Relaxed structures from a DFT study of these cases:
- a single Co adatom on Si(111), with one CH3 on each top Si atom
- a 2-atom Co cluster on Si(111), with one CH3 on each top Si atom
- a 3-atom Co cluster on Si(111), with one CH3 on each top Si atom
- a 4-atom Co cluster on Si(111), with one CH3 on each top Si atom
- a 5-atom Co cluster on Si(111), with one CH3 on each top Si atom
- a 6-atom Co cluster on Si(111), with one CH3 on each top Si atom

They can include metastable forms and reference structures, such as a clean host or a free molecule. Learned potentials proposed many of the starting structures, and made any amorphous part.

A slab (C9Co3H36Si54, net moment 1.5 μB), relaxed in PBEsol with the first 27 atoms held:
102
Lattice="11.531 0 0 -5.7655 9.9861 0 0 0 29.4" pbc="T T F"
H 1.919 1.111 2
H 5.762 1.111 2
H 9.606 1.111 2
H -0.003 4.44 2
H 3.841 4.44 2
H 7.684 4.44 2
H -1.925 7.769 2
H 1.919 7.769 2
H 5.762 7.769 2
Si 1.919 1.111 3.496
Si 5.762 1.111 3.496
Si 9.606 1.111 3.496
Si -0.003 4.44 3.496
Si 3.841 4.44 3.496
Si 7.684 4.44 3.496
Si -1.925 7.769 3.496
Si 1.919 7.769 3.496
Si 5.762 7.769 3.496
Si 3.841 0.002 4.28
Si 7.684 0.002 4.28
Si 11.528 0.002 4.28
Si 1.919 3.33 4.28
Si 5.762 3.33 4.28
Si 9.606 3.33 4.28
Si -0.003 6.659 4.28
Si 3.841 6.659 4.28
Si 7.684 6.659 4.28
Si -1.916 3.338 6.634
Si 1.926 3.256 6.61
Si 5.786 3.316 6.626
Si -3.833 6.668 6.621
Si -0.047 6.685 6.602
Si 3.909 6.691 6.61
Si -1.926 9.97 6.622
Si 1.916 9.977 6.635
Si 11.492 0.022 6.688
Si 1.933 5.542 7.078
Si 3.87 2.195 7.399
Si 7.709 2.208 7.421
Si -1.928 5.546 7.443
Si 5.8 5.536 7.398
Si -3.862 8.886 7.415
Si -0.001 8.883 7.446
Si -0.011 2.265 7.518
Si 3.798 8.864 7.518
Si 1.842 5.593 9.326
Si 3.891 2.14 9.734
Si 5.858 5.544 9.733
Si 7.728 2.196 9.77
Si -1.815 5.523 9.798
Si 0.074 8.797 9.802
Si -3.834 8.869 9.76
Si 0.03 2.312 9.914
Si 3.776 8.805 9.913
Si 3.935 4.385 10.398
Co 0.15 6.569 10.419
Si 5.823 1.046 10.556
Si 1.951 1.107 10.566
Si 9.638 1.093 10.596
Si 7.774 4.421 10.555
Si 5.779 7.74 10.564
Si -1.925 7.766 10.636
Si 0.104 4.472 11.107
Si 1.941 7.663 11.109
Co 2.21 5.385 11.345
C 3.772 4.483 12.348
C 5.773 1.249 12.448
C 7.591 4.395 12.449
C 9.636 1.095 12.499
C 1.99 1.175 12.466
C 5.723 7.671 12.465
C -2.132 7.892 12.532
H 5.437 2.271 12.685
H 6.536 4.216 12.707
H 1.878 2.225 12.788
H 3.725 3.469 12.773
H 4.63 5.029 12.769
Co 0.684 6.258 12.792
H 4.744 7.267 12.774
H -3.101 8.337 12.809
H 5.073 0.544 12.922
H 1.161 0.597 12.904
H 8.763 0.556 12.899
H 10.54 0.591 12.875
H 2.934 0.785 12.875
H 6.768 1.12 12.899
H 9.634 2.12 12.899
H 8.181 3.586 12.906
H 2.853 5.018 12.88
H 7.894 5.353 12.9
H 6.511 7.027 12.882
H 5.829 8.675 12.904
C -0.422 4.495 12.974
H -2.056 6.894 12.994
C 1.638 8.11 12.973
H -1.328 8.509 12.962
H -1.52 4.485 13.066
H 1.09 9.062 13.055
H -0.013 3.582 13.441
H 2.627 8.222 13.451
H -0.135 5.321 13.816
H 1.061 7.449 13.809

A slab (C9Co3H36Si54, net moment 2.5 μB), relaxed in rev-vdW-DF2 with the first 27 atoms held:
102
Lattice="11.531 0 0 -5.7655 9.9861 0 0 0 29.4" pbc="T T F"
H 1.919 1.111 2
H 5.762 1.111 2
H 9.606 1.111 2
H -0.003 4.44 2
H 3.841 4.44 2
H 7.684 4.44 2
H -1.925 7.769 2
H 1.919 7.769 2
H 5.762 7.769 2
Si 1.919 1.111 3.496
Si 5.762 1.111 3.496
Si 9.606 1.111 3.496
Si -0.003 4.44 3.496
Si 3.841 4.44 3.496
Si 7.684 4.44 3.496
Si -1.925 7.769 3.496
Si 1.919 7.769 3.496
Si 5.762 7.769 3.496
Si 3.841 0.002 4.28
Si 7.684 0.002 4.28
Si 11.528 0.002 4.28
Si 1.919 3.33 4.28
Si 5.762 3.33 4.28
Si 9.606 3.33 4.28
Si -0.003 6.659 4.28
Si 3.841 6.659 4.28
Si 7.684 6.659 4.28
Si -1.92 3.338 6.646
Si 1.928 3.264 6.617
Si 5.786 3.314 6.639
Si -3.833 6.663 6.636
Si -0.039 6.677 6.618
Si 3.906 6.681 6.613
Si -1.923 9.976 6.634
Si 1.913 9.978 6.645
Si 11.508 0.022 6.696
Si 1.945 5.536 7.152
Si 3.867 2.203 7.429
Si 5.792 5.533 7.423
Si -3.847 8.88 7.446
Si 7.708 2.206 7.452
Si -0.008 2.268 7.523
Si -1.929 5.544 7.475
Si -0.006 8.882 7.468
Si 3.807 8.861 7.498
Si 1.739 5.64 9.403
Si 3.868 2.171 9.779
Si 7.726 2.194 9.816
Si 5.812 5.54 9.769
Si -1.832 5.555 9.847
Si 0.03 8.802 9.84
Si -3.811 8.866 9.805
Si 0.014 2.34 9.92
Si 3.791 8.813 9.883
Si 3.866 4.414 10.509
Si 1.931 1.119 10.598
Si 5.805 1.065 10.607
Si 9.653 1.082 10.616
Si 7.742 4.423 10.607
Co 0.084 6.607 10.557
Si 5.783 7.743 10.587
Si -1.94 7.771 10.806
Si 1.961 7.751 11.13
Si 0.001 4.44 11.249
Co 2.103 5.412 11.456
C 9.758 0.943 12.53
C 1.997 1.192 12.509
C 5.75 1.248 12.513
C 7.512 4.367 12.508
C 3.747 4.487 12.46
C 5.751 7.643 12.497
H 6.44 4.352 12.74
C -2.253 7.938 12.696
H 1.854 2.235 12.834
H 5.285 2.208 12.774
H 4.79 7.218 12.822
H 4.019 9.873 12.817
H 2.962 0.842 12.897
H 10.681 1.406 12.896
H 3.699 3.479 12.892
H 7.95 3.461 12.946
H 4.597 5.037 12.883
Co 0.781 6.624 12.851
H 6.554 6.997 12.877
H -3.151 8.519 12.947
H 5.166 0.445 12.986
H 1.202 0.584 12.965
H 6.756 1.25 12.952
H -1.645 3.42 12.988
C -0.715 3.992 12.975
H 2.834 5.016 12.977
H 7.96 5.236 13.009
C 1.974 8.375 13.006
H 5.862 8.634 12.961
H 8.915 1.412 13.056
H -2.352 6.936 13.137
H 1.68 9.429 13.073
H -1.384 8.42 13.172
H 2.978 8.253 13.436
H 0.051 3.436 13.539
H -0.894 4.941 13.517
H 1.266 7.915 13.831

A slab (C9Co4H36Si54, net moment 3 μB), relaxed in r2SCAN+rVV10 with the first 27 atoms held:
103
Lattice="11.531 0 0 -5.7655 9.9861 0 0 0 29.4" pbc="T T F"
H 1.919 1.111 2
H 5.762 1.111 2
H 9.606 1.111 2
H -0.003 4.44 2
H 3.841 4.44 2
H 7.684 4.44 2
H -1.925 7.769 2
H 1.919 7.769 2
H 5.762 7.769 2
Si 1.919 1.111 3.496
Si 5.762 1.111 3.496
Si 9.606 1.111 3.496
Si -0.003 4.44 3.496
Si 3.841 4.44 3.496
Si 7.684 4.44 3.496
Si -1.925 7.769 3.496
Si 1.919 7.769 3.496
Si 5.762 7.769 3.496
Si 3.841 0.002 4.28
Si 7.684 0.002 4.28
Si 11.528 0.002 4.28
Si 1.919 3.33 4.28
Si 5.762 3.33 4.28
Si 9.606 3.33 4.28
Si -0.003 6.659 4.28
Si 3.841 6.659 4.28
Si 7.684 6.659 4.28
Si 1.917 3.288 6.616
Si 5.773 3.316 6.632
Si 9.602 3.333 6.637
Si -3.826 6.647 6.623
Si -0.03 6.668 6.627
Si 3.853 6.679 6.614
Si -1.905 9.971 6.639
Si 1.918 9.982 6.629
Si 5.736 9.972 6.648
Si 1.918 5.535 7.259
Si -0.013 2.213 7.415
Si 3.848 2.211 7.402
Si 7.691 2.211 7.429
Si 5.773 5.548 7.375
Si -3.85 8.869 7.391
Si -1.927 5.536 7.474
Si 0.025 8.871 7.466
Si 3.805 8.869 7.485
Si 1.954 5.777 9.543
Si 3.848 2.139 9.737
Si 5.817 5.746 9.693
Si -3.841 8.876 9.729
Si -0.022 2.185 9.758
Si 7.672 2.198 9.781
Si 0.126 8.802 9.837
Si -1.951 5.539 9.85
Si 3.677 8.797 9.866
Si 1.918 1.089 10.524
Co 0.104 6.637 10.476
Si 5.779 1.054 10.579
Si 9.582 1.071 10.579
Si 7.621 4.397 10.622
Co 3.825 6.583 10.568
Si -1.941 7.807 10.606
Si 3.639 4.266 10.686
Si 0.044 4.353 10.686
Si 5.763 7.909 10.65
Si 1.928 7.597 11.334
Co 5.534 4.844 11.629
Co 1.891 5.255 11.67
C 2.017 1.115 12.424
C 5.74 1.274 12.473
C 9.707 1.317 12.46
C -1.95 7.826 12.518
C 0.052 4.291 12.626
C 7.564 4.402 12.558
C 5.857 7.989 12.561
H 3.035 0.896 12.748
H 5.216 2.204 12.704
H 9.649 2.385 12.673
C 3.628 4.349 12.69
H 10.671 0.969 12.835
H 1.759 2.106 12.797
H 1.351 0.386 12.885
H 6.747 1.363 12.88
H 8.243 5.161 12.946
H -2.702 7.144 12.917
H -0.975 7.504 12.898
H 6.87 7.828 12.931
H -2.157 8.822 12.913
H 5.515 8.969 12.9
H 5.238 0.451 12.982
H 8.923 0.809 13.018
H 0.15 3.292 13.048
H 7.846 3.429 12.955
H -0.883 4.74 12.969
H 5.201 7.243 13.016
C 1.962 8.477 13.02
H 1.566 9.486 13.012
H 6.595 4.634 13.096
H 0.817 4.955 13.138
H 2.882 5.103 13.135
H 3.502 3.393 13.199
H 4.534 4.843 13.164
H 2.988 8.495 13.393
H 1.364 7.876 13.711

A slab (C9Co4H36Si54, net moment 3.5 μB), relaxed in r2SCAN+rVV10 with the first 27 atoms held:
103
Lattice="11.531 0 0 -5.7655 9.9861 0 0 0 29.4" pbc="T T F"
H 1.919 1.111 2
H 5.762 1.111 2
H 9.606 1.111 2
H -0.003 4.44 2
H 3.841 4.44 2
H 7.684 4.44 2
H -1.925 7.769 2
H 1.919 7.769 2
H 5.762 7.769 2
Si 1.919 1.111 3.496
Si 5.762 1.111 3.496
Si 9.606 1.111 3.496
Si -0.003 4.44 3.496
Si 3.841 4.44 3.496
Si 7.684 4.44 3.496
Si -1.925 7.769 3.496
Si 1.919 7.769 3.496
Si 5.762 7.769 3.496
Si 3.841 0.002 4.28
Si 7.684 0.002 4.28
Si 11.528 0.002 4.28
Si 1.919 3.33 4.28
Si 5.762 3.33 4.28
Si 9.606 3.33 4.28
Si -0.003 6.659 4.28
Si 3.841 6.659 4.28
Si 7.684 6.659 4.28
Si 7.684 0.004 6.631
Si 11.514 -0.001 6.648
Si 1.923 3.291 6.607
Si 5.771 3.324 6.635
Si 9.603 3.333 6.632
Si 7.691 6.643 6.635
Si -0.031 6.676 6.612
Si 3.877 6.671 6.628
Si -1.922 9.978 6.639
Si 1.917 5.541 7.226
Si -0.006 2.233 7.42
Si 3.848 2.215 7.41
Si 7.691 2.217 7.435
Si -1.917 5.539 7.448
Si -3.858 8.862 7.409
Si 0.01 8.883 7.439
Si 5.783 5.532 7.45
Si 3.821 8.88 7.461
Si 1.822 5.697 9.506
Si 3.827 2.211 9.751
Si 7.691 2.217 9.793
Si 0.013 2.254 9.77
Si 5.826 5.486 9.822
Si -1.882 5.557 9.81
Si -3.927 8.854 9.754
Si 0.012 8.864 9.797
Si 3.726 8.898 9.848
Co 3.825 6.606 10.012
Si 1.911 1.086 10.528
Co 0.068 6.683 10.511
Si 5.758 1.104 10.576
Si 9.632 1.141 10.587
Si 3.836 4.392 10.621
Si 7.76 4.42 10.623
Si -1.995 7.809 10.582
Si 0.168 4.415 10.712
Si 5.723 7.743 10.679
Si 1.903 7.817 11.054
Co 2.089 5.508 11.672
Co 3.714 7.306 12.281
C 1.913 1.052 12.43
C 5.673 1.242 12.48
C 9.79 1.268 12.486
C 7.796 4.342 12.521
C -1.941 7.754 12.494
C 3.772 4.266 12.558
C 0.317 4.383 12.645
C 5.929 7.744 12.601
H -1.099 2.113 12.738
H 1.925 9.777 12.719
H 2.736 0.444 12.81
H 0.977 0.646 12.813
H 4.965 2.018 12.761
H 2.024 2.054 12.84
H 8.638 3.728 12.846
H -1.092 7.145 12.829
C 1.982 8.697 12.796
H 5.355 0.307 12.94
H 10.248 0.363 12.894
H 6.638 1.512 12.91
H 3.494 3.289 12.947
H 6.883 3.892 12.916
H 4.76 4.54 12.938
H 6.378 6.808 12.937
H -2.849 7.313 12.907
H 6.574 8.566 12.921
H -1.817 8.748 12.924
H 8.836 1.415 12.99
H -0.656 4.688 13.039
H 7.918 5.33 12.964
H 0.586 3.418 13.072
H 3.12 5.039 13.093
H 0.993 5.168 13.113
H 5.027 7.926 13.28
H 1.163 8.315 13.406
H 2.911 8.534 13.421

A slab (C9Co4H36Si54, net moment 4 μB), relaxed in r2SCAN+rVV10 with the first 27 atoms held:
103
Lattice="11.531 0 0 -5.7655 9.9861 0 0 0 29.4" pbc="T T F"
H 1.919 1.111 2
H 5.762 1.111 2
H 9.606 1.111 2
H -0.003 4.44 2
H 3.841 4.44 2
H 7.684 4.44 2
H -1.925 7.769 2
H 1.919 7.769 2
H 5.762 7.769 2
Si 1.919 1.111 3.496
Si 5.762 1.111 3.496
Si 9.606 1.111 3.496
Si -0.003 4.44 3.496
Si 3.841 4.44 3.496
Si 7.684 4.44 3.496
Si -1.925 7.769 3.496
Si 1.919 7.769 3.496
Si 5.762 7.769 3.496
Si 3.841 0.002 4.28
Si 7.684 0.002 4.28
Si 11.528 0.002 4.28
Si 1.919 3.33 4.28
Si 5.762 3.33 4.28
Si 9.606 3.33 4.28
Si -0.003 6.659 4.28
Si 3.841 6.659 4.28
Si 7.684 6.659 4.28
Si 0.017 -0.001 6.639
Si 7.733 0.019 6.569
Si 5.736 3.308 6.637
Si -0.014 6.663 6.604
Si 3.878 6.676 6.583
Si 3.844 0.003 6.676
Si 1.914 3.311 6.655
Si 9.581 3.341 6.655
Si 7.662 6.633 6.661
Si 1.951 5.576 7.291
Si 0.068 8.893 7.321
Si -0.031 2.221 7.428
Si 7.656 2.208 7.431
Si 3.855 8.876 7.394
Si 3.825 2.222 7.495
Si 5.725 5.508 7.459
Si -1.929 5.564 7.482
Si -3.846 8.85 7.453
Si 1.959 6.327 9.477
Si 0.891 8.61 9.477
Si 3.37 8.732 9.693
Si -0.134 2.136 9.774
Si 7.554 2.135 9.787
Si 5.558 5.465 9.825
Si -3.939 8.854 9.815
Si 3.761 2.2 9.87
Si -2.138 5.549 9.875
Co -0.119 6.641 10.366
Si 9.458 0.97 10.525
Si 5.646 7.693 10.521
Si 5.656 0.933 10.581
Si 1.812 1.088 10.585
Si 7.504 4.352 10.621
Si -0.233 4.301 10.695
Co 3.607 6.775 10.87
Si -2.127 7.779 10.942
Si 3.757 4.326 11.036
Co 1.684 5.254 11.407
Co -0.078 8.817 11.385
Si 1.67 7.453 12.034
C 9.451 0.951 12.427
C 5.281 7.502 12.389
C 5.731 0.742 12.508
C 1.867 1.003 12.482
C 7.716 4.285 12.511
C 0.049 4.139 12.61
H 4.273 7.019 12.579
H 8.782 4.252 12.741
H 8.651 0.295 12.778
H 2.744 0.429 12.79
H 10.393 0.577 12.83
H 9.281 1.948 12.837
H 5.281 3.262 12.781
C 4.406 3.905 12.789
C -2.599 7.589 12.798
H 0.987 0.503 12.892
H 6.589 1.254 12.947
H 1.937 1.997 12.926
H -0.022 3.096 12.922
H 7.259 3.392 12.935
H 5.984 6.833 12.885
H 5.221 8.452 12.919
H 0.141 9.667 12.911
H 4.815 1.094 12.978
H 1.064 4.458 12.987
H 7.29 5.154 13.011
H -3.65 7.81 12.989
H -0.65 4.754 13.175
H -2.377 6.584 13.156
H 3.618 3.385 13.34
H 4.651 4.814 13.342
H -2.004 8.284 13.399
C 2.027 7.576 13.919
H 2.517 8.521 14.175
H 2.66 6.762 14.282
H 1.077 7.539 14.46

A slab (C9Co4H36Si54, net moment 0.5 μB), relaxed in PBEsol with the first 27 atoms held:
103
Lattice="11.531 0 0 -5.7655 9.9861 0 0 0 29.4" pbc="T T F"
H 1.919 1.111 2
H 5.762 1.111 2
H 9.606 1.111 2
H -0.003 4.44 2
H 3.841 4.44 2
H 7.684 4.44 2
H -1.925 7.769 2
H 1.919 7.769 2
H 5.762 7.769 2
Si 1.919 1.111 3.496
Si 5.762 1.111 3.496
Si 9.606 1.111 3.496
Si -0.003 4.44 3.496
Si 3.841 4.44 3.496
Si 7.684 4.44 3.496
Si -1.925 7.769 3.496
Si 1.919 7.769 3.496
Si 5.762 7.769 3.496
Si 3.841 0.002 4.28
Si 7.684 0.002 4.28
Si 11.528 0.002 4.28
Si 1.919 3.33 4.28
Si 5.762 3.33 4.28
Si 9.606 3.33 4.28
Si -0.003 6.659 4.28
Si 3.841 6.659 4.28
Si 7.684 6.659 4.28
Si 7.693 -0.001 6.622
Si -1.913 3.317 6.627
Si 1.917 3.286 6.619
Si 5.779 3.293 6.618
Si -3.774 6.665 6.617
Si -0.027 6.676 6.616
Si 3.832 6.695 6.61
Si 5.751 9.956 6.649
Si -1.922 9.962 6.667
Si 5.796 5.56 7.221
Si 1.903 5.533 7.276
Si 0 2.195 7.42
Si 3.849 2.214 7.417
Si 7.703 2.212 7.424
Si -1.895 5.511 7.461
Si -3.865 8.851 7.48
Si 0.036 8.88 7.458
Si 3.816 8.884 7.496
Si 5.582 5.604 9.492
Si 1.826 5.896 9.551
Si 3.844 2.127 9.757
Si 0.026 2.21 9.766
Si 7.687 2.221 9.772
Si -1.909 5.529 9.818
Si 0.164 8.803 9.814
Si -4.016 8.767 9.855
Si 3.705 8.792 9.879
Co 3.786 6.605 10.414
Si -1.936 7.812 10.504
Si 1.915 1.039 10.555
Si 5.799 1.059 10.564
Si 9.615 1.091 10.582
Si 7.601 4.455 10.564
Si 3.811 4.325 10.662
Si 0.125 4.388 10.701
Co 0.087 6.712 10.715
Si 5.715 7.637 11.031
Si 2.009 7.664 11.358
Co 5.719 5.296 11.583
Co 2.03 5.251 11.674
C 2.116 1.133 12.447
C 5.739 1.335 12.447
C -1.526 7.53 12.356
C 9.623 1.42 12.456
C 7.506 4.513 12.501
H -0.543 6.944 12.465
H 5.379 2.364 12.618
H 9.463 2.499 12.611
C 0.336 4.147 12.603
C 3.882 4.696 12.596
H 2.494 2.129 12.728
H 2.854 0.381 12.77
H 8.451 4.979 12.826
C 5.92 8.328 12.803
H 5.624 9.386 12.846
H 10.586 1.159 12.921
H 6.736 1.252 12.905
H 0.487 3.102 12.906
H -2.28 6.926 12.883
H -1.34 8.466 12.906
H 5.055 0.641 12.959
H 1.184 0.941 12.997
H 8.831 0.869 12.981
H 7.402 3.529 12.98
H 6.743 5.224 13.008
H 3.037 5.438 13.006
H 4.712 5.439 12.97
H -0.566 4.554 13.088
H 1.152 4.773 13.131
H -4.56 8.245 13.122
C 2.04 8.469 13.082
H 1.452 9.394 13.134
H 3.894 3.832 13.283
H 3.08 8.678 13.377
H 5.292 7.756 13.502
H 1.613 7.748 13.797

A slab (C9Co4H36Si54, net moment 1.5 μB), relaxed in rev-vdW-DF2 with the first 27 atoms held:
103
Lattice="11.531 0 0 -5.7655 9.9861 0 0 0 29.4" pbc="T T F"
H 1.919 1.111 2
H 5.762 1.111 2
H 9.606 1.111 2
H -0.003 4.44 2
H 3.841 4.44 2
H 7.684 4.44 2
H -1.925 7.769 2
H 1.919 7.769 2
H 5.762 7.769 2
Si 1.919 1.111 3.496
Si 5.762 1.111 3.496
Si 9.606 1.111 3.496
Si -0.003 4.44 3.496
Si 3.841 4.44 3.496
Si 7.684 4.44 3.496
Si -1.925 7.769 3.496
Si 1.919 7.769 3.496
Si 5.762 7.769 3.496
Si 3.841 0.002 4.28
Si 7.684 0.002 4.28
Si 11.528 0.002 4.28
Si 1.919 3.33 4.28
Si 5.762 3.33 4.28
Si 9.606 3.33 4.28
Si -0.003 6.659 4.28
Si 3.841 6.659 4.28
Si 7.684 6.659 4.28
Si 7.683 0 6.637
Si -1.917 3.325 6.642
Si 1.92 3.277 6.626
Si 5.779 3.296 6.629
Si -3.784 6.668 6.628
Si -0.028 6.676 6.627
Si 3.835 6.694 6.618
Si -1.924 9.966 6.68
Si 5.742 9.96 6.659
Si 1.906 5.524 7.27
Si 5.791 5.558 7.26
Si -0.005 2.2 7.441
Si 3.854 2.217 7.449
Si 7.702 2.214 7.448
Si -1.901 5.523 7.487
Si -3.872 8.857 7.494
Si 0.026 8.877 7.489
Si 3.807 8.885 7.513
Si 5.683 5.621 9.548
Si 1.876 5.849 9.552
Si 0.024 2.193 9.796
Si 3.859 2.154 9.803
Si 7.697 2.215 9.806
Si -1.906 5.539 9.861
Si -3.974 8.781 9.878
Si 0.139 8.814 9.869
Si 3.724 8.804 9.912
Co 3.828 6.597 10.377
Si 1.929 1.054 10.593
Si 5.808 1.069 10.614
Si 9.618 1.092 10.625
Si 7.634 4.442 10.614
Si -1.944 7.812 10.617
Si 0.093 4.361 10.737
Co 0.12 6.687 10.654
Si 3.854 4.339 10.751
Si 5.727 7.685 11.028
Si 2.022 7.656 11.347
Co 5.756 5.285 11.643
Co 2.004 5.223 11.674
C 2.081 1.187 12.494
C 5.778 1.307 12.512
C 9.62 1.368 12.517
C -1.824 7.682 12.537
C 7.597 4.5 12.58
H 5.397 2.316 12.73
H 9.369 2.418 12.723
C 0.172 4.186 12.679
C 3.885 4.635 12.726
H 2.313 2.227 12.768
H -0.896 7.15 12.83
H 2.902 0.55 12.852
H 6.786 1.234 12.939
H 8.562 4.939 12.871
C 5.882 8.285 12.853
H 5.581 9.337 12.932
H 5.132 0.577 13.019
H 8.889 0.729 13.028
H 1.171 0.884 13.025
H 10.606 1.175 12.959
H 0.251 3.144 13.012
H 7.49 3.514 13.047
H -2.673 7.125 12.957
H -1.781 8.675 13.009
H -0.737 4.642 13.097
H 6.861 5.196 13.108
H 3.027 5.313 13.118
H 4.715 5.327 13.119
C 2.002 8.352 13.135
H 0.996 4.758 13.208
H -4.616 8.191 13.216
H 1.407 9.267 13.233
H 3.895 3.734 13.357
H 5.225 7.69 13.503
H 3.027 8.545 13.485
H 1.555 7.587 13.787

A slab (C9Co4H36Si54, net moment 0.5 μB), relaxed in PBEsol with the first 27 atoms held:
103
Lattice="11.531 0 0 -5.7655 9.9861 0 0 0 29.4" pbc="T T F"
H 1.919 1.111 2
H 5.762 1.111 2
H 9.606 1.111 2
H -0.003 4.44 2
H 3.841 4.44 2
H 7.684 4.44 2
H -1.925 7.769 2
H 1.919 7.769 2
H 5.762 7.769 2
Si 1.919 1.111 3.496
Si 5.762 1.111 3.496
Si 9.606 1.111 3.496
Si -0.003 4.44 3.496
Si 3.841 4.44 3.496
Si 7.684 4.44 3.496
Si -1.925 7.769 3.496
Si 1.919 7.769 3.496
Si 5.762 7.769 3.496
Si 3.841 0.002 4.28
Si 7.684 0.002 4.28
Si 11.528 0.002 4.28
Si 1.919 3.33 4.28
Si 5.762 3.33 4.28
Si 9.606 3.33 4.28
Si -0.003 6.659 4.28
Si 3.841 6.659 4.28
Si 7.684 6.659 4.28
Si 3.847 6.736 6.506
Si 7.68 0.012 6.623
Si 5.721 3.348 6.638
Si 9.588 3.336 6.634
Si 7.658 6.627 6.639
Si 0.011 6.68 6.639
Si -1.912 9.959 6.649
Si 5.735 9.984 6.636
Si 1.924 3.335 6.651
Si 1.983 5.598 7.349
Si -0.014 2.222 7.399
Si 3.825 2.197 7.425
Si 7.652 2.238 7.414
Si -1.917 5.558 7.429
Si 5.706 5.563 7.441
Si -3.861 8.857 7.371
Si 0.036 8.88 7.469
Si 3.807 8.916 7.46
Co 4.007 6.945 8.669
Si -0.083 2.062 9.733
Si 2.055 6.019 9.665
Si -3.864 8.799 9.705
Si 3.797 2.105 9.771
Si 7.634 2.202 9.762
Si -1.962 5.513 9.789
Si 5.568 5.475 9.825
Si 0.461 8.722 9.829
Si 3.126 8.695 9.883
Si 5.605 7.745 10.402
Si 9.493 0.945 10.531
Si 1.861 1.004 10.532
Co 0.071 6.6 10.544
Si 5.763 0.998 10.551
Si 7.6 4.431 10.589
Si -1.923 7.75 10.625
Si -0.051 4.24 10.651
Si 3.671 4.267 10.776
Co 3.66 6.759 11.082
Co 1.756 5.068 11.688
Si 1.697 7.317 11.907
C 5.318 7.636 12.304
C 1.841 0.891 12.431
C 9.566 1.04 12.434
C 5.76 1.293 12.434
C 7.61 4.492 12.487
C -2.137 7.822 12.524
H 5.392 2.313 12.619
C -0.046 4.164 12.577
H 4.349 7.058 12.638
C 3.46 4.04 12.675
H 1.129 0.115 12.756
H 2.836 0.61 12.811
H 10.57 0.773 12.799
H 9.335 2.053 12.796
H 7.734 5.529 12.834
H 6.114 7.068 12.809
H -3.205 7.827 12.798
H 5.184 8.616 12.784
H 8.845 0.337 12.882
H 6.775 1.226 12.855
H 1.552 1.846 12.894
H 8.437 3.892 12.898
H 6.668 4.095 12.897
H -0.96 4.657 12.943
H -1.677 8.739 12.923
H 5.102 0.597 12.979
H 3.284 3.007 13.003
H 0.025 3.144 12.981
H -1.648 6.964 13.012
H 0.748 4.818 13.119
H 4.35 4.461 13.171
H 2.654 4.718 13.165
H 1.093 9.316 13.368
C 1.417 8.278 13.511
H 0.639 7.753 14.09
H 2.352 8.269 14.095

A slab (C9Co4H36Si54, net moment 3 μB), relaxed in rev-vdW-DF2 with the first 27 atoms held:
103
Lattice="11.531 0 0 -5.7655 9.9861 0 0 0 29.4" pbc="T T F"
H 1.919 1.111 2
H 5.762 1.111 2
H 9.606 1.111 2
H -0.003 4.44 2
H 3.841 4.44 2
H 7.684 4.44 2
H -1.925 7.769 2
H 1.919 7.769 2
H 5.762 7.769 2
Si 1.919 1.111 3.496
Si 5.762 1.111 3.496
Si 9.606 1.111 3.496
Si -0.003 4.44 3.496
Si 3.841 4.44 3.496
Si 7.684 4.44 3.496
Si -1.925 7.769 3.496
Si 1.919 7.769 3.496
Si 5.762 7.769 3.496
Si 3.841 0.002 4.28
Si 7.684 0.002 4.28
Si 11.528 0.002 4.28
Si 1.919 3.33 4.28
Si 5.762 3.33 4.28
Si 9.606 3.33 4.28
Si -0.003 6.659 4.28
Si 3.841 6.659 4.28
Si 7.684 6.659 4.28
Si 7.685 0.003 6.638
Si 1.923 3.289 6.617
Si 5.773 3.324 6.643
Si 9.604 3.334 6.642
Si 7.692 6.642 6.641
Si -0.034 6.677 6.619
Si 3.881 6.673 6.638
Si -1.923 9.976 6.648
Si 5.745 9.983 6.658
Si 1.918 5.544 7.237
Si -0.006 2.231 7.438
Si 3.85 2.213 7.426
Si -3.859 8.859 7.426
Si 7.692 2.215 7.451
Si -1.918 5.541 7.466
Si 5.784 5.533 7.467
Si 0.012 8.881 7.454
Si 3.818 8.878 7.488
Si 1.822 5.699 9.525
Si 0.019 2.236 9.796
Si 3.83 2.192 9.773
Si 7.691 2.206 9.815
Si -1.877 5.548 9.834
Si 5.842 5.491 9.844
Si -3.918 8.843 9.78
Si 0.031 8.848 9.82
Si 3.723 8.887 9.887
Co 3.825 6.585 10.083
Si 1.916 1.072 10.563
Si 5.76 1.091 10.604
Si 9.63 1.134 10.62
Co 0.089 6.683 10.565
Si -1.991 7.785 10.625
Si 0.167 4.399 10.743
Si 3.843 4.368 10.66
Si 7.769 4.403 10.655
Si 5.731 7.737 10.728
Si 1.902 7.833 11.154
Co 2.095 5.488 11.711
Co 3.702 7.336 12.34
C 1.913 1.037 12.475
C 5.669 1.219 12.517
C 9.773 1.262 12.528
C -1.957 7.747 12.548
C 3.777 4.269 12.604
C 7.796 4.343 12.563
C 0.318 4.379 12.687
C 5.925 7.735 12.652
H 4.928 1.974 12.805
H -1.121 2.117 12.791
H 2.739 0.424 12.859
H 10.232 0.351 12.941
H 0.968 0.625 12.855
H 2.022 2.046 12.891
H 8.649 3.739 12.905
H -1.117 7.122 12.9
C 1.967 8.646 12.934
H 1.919 9.736 12.919
H 5.379 0.264 12.974
H 8.803 1.404 13.02
H 6.631 1.522 12.95
H 3.485 3.295 13.014
H 6.878 3.886 12.961
H 4.781 4.537 12.968
H 7.903 5.347 12.995
H 6.375 6.792 12.99
H -2.884 7.325 12.959
H 6.572 8.562 12.979
H -1.818 8.752 12.97
H 0.575 3.403 13.117
H -0.662 4.7 13.075
H 3.145 5.073 13.138
H 1.009 5.158 13.165
H 5.012 7.924 13.338
H 1.133 8.232 13.518
H 2.899 8.444 13.567
